Relaxed structures: P42/mnm GeO2(110) on R-3m B6As(10-11)

3 cells of GeO2(110) on 2 of B6As(10-11), with [1-10] along [1-210]; the film is strained by +0.6% and −1.5% in the plane and +0.0% along its normal. The learned potential PET-MAD placed the film on the substrate, for up to three pairs of terminations. DFT then relaxed up to 6 Å on each side of the interface, with the rest of the substrate held and the rest of the film rigid, and the same atoms of each slab alone.

The interface (16 As, 96 B, 36 Ge and 72 O atoms), relaxed in r2SCAN+rVV10:
220
Lattice="-3.5378 5.0061 0 -7.0838 -5.0061 0 0 0 51.2" pbc="T T F"
As -6.36 -0.746 6.646
As -4.587 4.26 6.646
B -7.251 2.381 7.509
B -1.94 2.381 7.509
B -8.611 1.417 7.593
B -3.3 1.417 7.593
B -5.266 -1.924 7.924
B -7.105 0.684 7.924
B -1.794 0.684 7.924
B -3.493 3.082 7.924
B -7.905 -3.062 8.793
B -9.067 -1.422 8.793
B -3.756 -1.422 8.793
B -6.132 1.944 8.793
B -6.189 -3.205 8.877
B -8.625 0.242 8.879
B -3.314 0.242 8.879
B -4.416 1.801 8.877
B -5.207 -1.964 9.691
B -7.126 0.757 9.692
B -1.815 0.757 9.692
B -3.434 3.042 9.691
B -3.649 -2.576 10.153
B -1.876 2.43 10.153
B -5.094 -3.599 10.377
B -3.321 1.407 10.377
As -6.187 -0.618 10.779
As -0.876 -0.618 10.779
As -7.966 -1.876 11.736
As -2.655 -1.876 11.736
B -5.508 -3.893 12.097
B -3.735 1.113 12.097
B -6.973 -4.928 12.35
B -5.2 0.078 12.35
B -7.01 -3.26 12.808
B -8.951 -0.513 12.808
B -3.641 -0.513 12.808
B -5.237 1.746 12.808
B -5.508 -2.73 13.598
B -7.95 0.725 13.598
B -2.639 0.725 13.598
B -3.735 2.276 13.598
B -5.105 -1.017 13.747
B -6.201 0.533 13.747
B -0.89 0.533 13.747
B -3.332 3.989 13.747
B -6.973 -3.234 14.537
B -8.914 -0.487 14.537
B -3.604 -0.487 14.537
B -5.2 1.772 14.537
B -5.414 -3.826 14.995
B -3.641 1.18 14.995
B -6.878 -4.861 15.248
B -5.105 0.145 15.248
As -7.958 -1.871 15.609
As -2.648 -1.871 15.609
As -4.428 -3.129 16.583
As -2.655 1.877 16.583
B -5.508 -0.14 16.943
B -0.198 -0.14 16.943
B -6.973 -1.175 17.197
B -1.662 -1.175 17.197
B -5.414 -1.766 17.655
B -7.01 0.493 17.655
B -1.699 0.493 17.655
B -3.641 3.24 17.655
B -7.281 -3.983 18.445
B -9.723 -0.528 18.445
B -4.412 -0.528 18.445
B -5.508 1.023 18.445
B -6.878 -2.27 18.593
B -7.974 -0.719 18.593
B -2.663 -0.719 18.593
B -5.105 2.736 18.593
B -5.377 -1.74 19.384
B -6.973 0.519 19.384
B -1.662 0.519 19.384
B -3.604 3.266 19.384
B -5.414 -0.073 19.841
B -0.103 -0.073 19.841
B -6.878 -1.108 20.095
B -1.567 -1.108 20.095
As -4.416 -3.121 20.427
As -2.65 1.88 20.47
As -6.21 -4.389 21.421
As -4.413 0.634 21.437
B -7.333 -1.429 21.742
B -1.941 -1.371 21.865
B -3.381 -2.389 21.954
B -8.802 -2.467 22.106
B -7.219 -3.044 22.486
B -8.818 -0.782 22.486
B -3.456 -0.742 22.53
B -5.391 1.996 22.53
B -6.199 -1.757 23.138
B -7.264 -0.251 23.138
B -4.498 -1.972 23.243
B -6.898 1.425 23.243
B -2.012 -0.265 23.51
B -4.46 3.198 23.509
B -1.531 1.477 23.574
B -2.657 3.069 23.574
B -7.024 -2.934 24.183
B -8.649 -0.636 24.182
B -3.6 -0.861 24.285
B -5.551 1.9 24.284
B -7.037 -1.22 24.615
B -3.685 -2.604 24.655
B -8.456 -2.223 24.907
B -2.105 -1.488 24.92
As -9.228 0.984 25.227
As -4.559 0.531 25.382
O -6.423 -0.786 25.829
O -3.189 1.5 25.975
O -8.388 -2.174 26.36
Ge -1.792 -1.267 26.995
Ge -6.527 -4.613 27.547
Ge -7.163 -1.309 27.489
O -3.687 -1.181 27.523
O -1.327 0.504 27.497
O -5.88 1.924 27.526
Ge -2.435 2.032 27.535
O -3.506 3.587 27.497
O -5.997 -2.751 27.681
O -8.133 0.27 27.681
Ge -4.79 0.367 27.694
Ge -7.683 2.076 27.801
O -8.326 -2.132 28.749
O -5.974 -0.469 28.723
O -3.591 1.215 28.734
O -6.538 -4.62 29.467
O -1.833 -1.295 29.5
O -4.17 -2.947 29.574
Ge -0.668 -0.472 30.623
Ge -5.379 -3.801 30.744
O -6.445 -2.257 30.678
Ge -8.316 -2.124 30.671
Ge -2.957 -2.089 30.703
O -4.097 -0.583 30.674
Ge -5.956 -0.456 30.728
O -7.816 -0.316 30.677
O -1.726 1.083 30.684
Ge -3.588 1.218 30.718
O -5.456 1.339 30.674
O -3.093 3.018 30.684
O -6.543 -4.625 31.917
O -4.182 -2.956 31.917
O -1.821 -1.287 31.917
O -8.314 -2.119 32.603
O -5.953 -0.451 32.603
O -3.592 1.218 32.603
Ge -6.545 -4.625 33.816
Ge -4.183 -2.956 33.816
O -6.05 -2.813 33.813
Ge -7.133 -1.287 33.816
Ge -1.822 -1.287 33.816
O -3.688 -1.144 33.813
O -8.215 0.239 33.816
Ge -4.771 0.382 33.816
O -1.327 0.525 33.813
O -5.853 1.908 33.816
Ge -2.41 2.05 33.816
O -3.492 3.577 33.816
O -8.312 -2.122 35.028
O -5.951 -0.453 35.028
O -3.59 1.216 35.028
O -6.545 -4.622 35.714
O -4.184 -2.954 35.714
O -1.823 -1.285 35.714
Ge -5.364 -3.79 36.927
O -6.446 -2.264 36.927
Ge -8.313 -2.122 36.927
Ge -3.002 -2.121 36.927
O -4.085 -0.595 36.927
Ge -5.952 -0.453 36.927
Ge -0.641 -0.453 36.927
O -7.819 -0.31 36.924
O -1.723 1.074 36.927
Ge -3.591 1.216 36.927
O -5.457 1.359 36.924
O -3.096 3.028 36.924
O -6.543 -4.625 38.139
O -4.182 -2.956 38.139
O -1.821 -1.287 38.139
O -8.314 -2.119 38.825
O -5.953 -0.451 38.825
O -3.592 1.218 38.825
O -6.061 -2.804 40.035
Ge -7.133 -1.287 39.979
O -3.699 -1.135 40.035
O -8.204 0.23 40.035
Ge -4.772 0.381 39.979
O -1.338 0.534 40.035
O -5.843 1.899 40.035
Ge -2.41 2.05 39.979
O -3.482 3.568 40.035
Ge -6.545 -4.625 40.094
Ge -4.183 -2.956 40.094
Ge -1.822 -1.287 40.094
O -8.312 -2.122 41.22
O -5.951 -0.453 41.22
O -3.59 1.215 41.22
O -6.543 -4.624 41.961
O -4.182 -2.955 41.961
O -1.821 -1.286 41.961
Ge -8.314 -2.121 43.009
Ge -5.953 -0.453 43.009
Ge -3.592 1.216 43.009
Ge -5.366 -3.79 43.337
O -6.476 -2.216 43.307
Ge -3.004 -2.121 43.337
O -4.115 -0.547 43.307
Ge -0.643 -0.452 43.337
O -7.79 -0.356 43.309
O -1.754 1.122 43.307
O -5.429 1.312 43.309
O -3.068 2.981 43.309
O -6.549 -4.622 44.405
O -4.188 -2.953 44.405
O -1.827 -1.284 44.405

The strained slab of P42/mnm GeO2(110) alone (36 Ge and 72 O atoms), relaxed in r2SCAN+rVV10:
108
Lattice="-3.5378 5.0061 0 -7.0838 -5.0061 0 0 0 32" pbc="T T F"
O -8.309 -2.113 6.964
O -5.949 -0.443 6.964
O -3.587 1.225 6.964
Ge -7.128 -1.28 8.024
Ge -4.767 0.39 8.024
Ge -2.407 2.059 8.024
O -6.018 -2.85 8.079
O -3.658 -1.181 8.078
O -8.238 0.291 8.08
O -1.296 0.489 8.078
O -5.877 1.96 8.08
O -3.516 3.629 8.08
Ge -6.54 -4.616 8.362
Ge -4.179 -2.948 8.361
Ge -1.818 -1.278 8.361
O -8.308 -2.114 9.41
O -5.947 -0.445 9.411
O -3.587 1.224 9.41
O -6.54 -4.615 10.151
O -4.178 -2.947 10.15
O -1.818 -1.278 10.151
O -6.43 -2.265 11.337
Ge -8.308 -2.113 11.27
O -4.069 -0.596 11.338
Ge -5.947 -0.444 11.271
O -7.824 -0.292 11.336
O -1.709 1.073 11.339
Ge -3.586 1.225 11.27
O -5.464 1.377 11.335
O -3.102 3.046 11.334
Ge -5.358 -3.781 11.389
Ge -2.998 -2.113 11.389
Ge -0.636 -0.444 11.389
O -6.538 -4.617 12.546
O -4.177 -2.948 12.546
O -1.816 -1.28 12.546
O -8.309 -2.111 13.231
O -5.948 -0.443 13.231
O -3.587 1.226 13.231
Ge -6.54 -4.617 14.444
Ge -4.178 -2.948 14.444
O -6.045 -2.805 14.441
Ge -7.128 -1.279 14.444
Ge -1.817 -1.28 14.444
O -3.683 -1.136 14.441
O -8.21 0.247 14.445
Ge -4.766 0.389 14.444
O -1.322 0.532 14.441
O -5.848 1.916 14.445
Ge -2.405 2.058 14.444
O -3.487 3.584 14.445
O -8.307 -2.114 15.657
O -5.946 -0.445 15.657
O -3.585 1.224 15.657
O -6.54 -4.614 16.342
O -4.179 -2.946 16.342
O -1.818 -1.277 16.342
Ge -5.359 -3.782 17.555
O -6.441 -2.256 17.556
Ge -8.308 -2.114 17.555
Ge -2.997 -2.114 17.555
O -4.08 -0.587 17.556
Ge -5.947 -0.445 17.555
Ge -0.636 -0.445 17.555
O -7.814 -0.302 17.552
O -1.718 1.081 17.556
Ge -3.586 1.224 17.555
O -5.452 1.367 17.552
O -3.091 3.035 17.552
O -6.538 -4.617 18.768
O -4.177 -2.948 18.768
O -1.816 -1.28 18.768
O -8.309 -2.111 19.453
O -5.948 -0.443 19.453
O -3.587 1.226 19.453
Ge -7.128 -1.28 20.607
Ge -4.766 0.389 20.607
Ge -2.405 2.058 20.607
Ge -6.539 -4.617 20.722
Ge -4.178 -2.948 20.722
O -6.056 -2.796 20.664
Ge -1.817 -1.28 20.722
O -3.694 -1.127 20.664
O -8.199 0.238 20.664
O -1.333 0.541 20.664
O -5.838 1.907 20.664
O -3.477 3.575 20.664
O -8.307 -2.114 21.849
O -5.946 -0.446 21.849
O -3.584 1.223 21.849
O -6.538 -4.616 22.59
O -4.177 -2.947 22.59
O -1.816 -1.279 22.59
Ge -8.309 -2.114 23.638
Ge -5.948 -0.445 23.638
Ge -3.587 1.224 23.638
O -6.471 -2.208 23.936
O -4.11 -0.539 23.936
O -7.785 -0.349 23.937
O -1.749 1.129 23.936
O -5.424 1.32 23.937
O -3.063 2.989 23.937
Ge -5.361 -3.782 23.965
Ge -2.999 -2.113 23.965
Ge -0.638 -0.445 23.965
O -6.544 -4.614 25.034
O -4.183 -2.945 25.034
O -1.821 -1.276 25.034
